Relaxed point defects in Mn2Fe5Al (I4/mmm)

Each is one defect in a periodic cell, named by the atoms that it adds and removes. Nearby atoms may have rearranged, and its site needn't be the most stable one. Unless it was free, the lattice is the bulk crystal's, which may come from another functional.

One Fe vacancy (Al9Fe44Mn18, net moment 108.9 μB), relaxed in r2SCAN:
71
Lattice="10.6684 0 0 -5.3342 -5.3342 7.8678 0 -21.3368 15.7357" pbc="T T T"
Fe 3.534 -1.757 1.912
Fe 7.134 -1.757 1.912
Fe 0 -1.765 1.976
Mn 1.779 -5.334 3.939
Mn 8.89 -5.334 3.939
Mn 0 -3.567 3.9
Mn 3.556 -3.556 3.858
Mn 7.113 -3.556 3.858
Fe 5.334 -7.102 5.884
Fe 0 -5.334 5.938
Fe 3.567 -5.334 5.884
Fe 7.102 -5.334 5.884
Fe 1.802 -7.092 5.956
Fe 8.866 -7.092 5.956
Al 3.7 -6.968 7.845
Al 6.968 -6.968 7.845
Fe 5.334 -8.86 7.916
Fe -1.831 -8.837 7.917
Fe 1.831 -8.837 7.917
Al 0 -7.092 7.853
Fe 0 -12.464 9.766
Fe 3.578 -12.469 9.78
Fe 7.091 -12.469 9.78
Fe -1.796 -10.668 9.766
Fe 1.796 -10.668 9.766
Fe 5.334 -10.668 9.793
Fe -3.578 -8.868 9.78
Fe 0 -8.873 9.766
Fe 3.578 -8.868 9.78
Mn -1.778 -12.447 11.726
Mn 1.778 -12.447 11.726
Mn 0 -14.224 11.806
Mn 5.334 -12.435 11.768
Mn 0 -10.668 11.784
Mn 3.552 -14.221 11.855
Mn 7.116 -14.221 11.855
Fe 1.757 -17.805 13.824
Fe 5.334 -17.794 13.838
Fe 8.911 -17.805 13.824
Fe 0 -16.003 13.805
Fe 3.543 -16.003 13.838
Fe 7.126 -16.003 13.838
Fe -1.757 -14.201 13.824
Fe 1.757 -14.201 13.824
Fe 5.334 -14.211 13.838
Al 1.634 -19.703 15.713
Al 9.035 -19.703 15.713
Al 5.334 -19.579 15.721
Al -1.758 -16.003 15.721
Al 1.758 -16.003 15.721
Al 5.334 -16.003 15.723
Fe 3.526 -21.337 15.784
Fe 7.143 -21.337 15.784
Fe -3.503 -17.834 15.784
Fe 0 -17.811 15.784
Fe 3.503 -17.834 15.784
Fe -3.534 -19.58 17.648
Fe 3.534 -19.58 17.648
Fe -1.765 -21.337 17.712
Fe 1.765 -21.337 17.712
Fe 5.334 -21.337 17.661
Fe 0 -19.572 17.712
Mn -3.567 -21.337 19.636
Mn 3.567 -21.337 19.636
Mn -1.782 -23.119 19.723
Mn 1.782 -23.119 19.723
Mn 5.334 -23.116 19.674
Mn 0 -21.337 19.66
Fe 5.334 -24.904 21.62
Fe -1.802 -24.914 21.692
Fe 1.802 -24.914 21.692
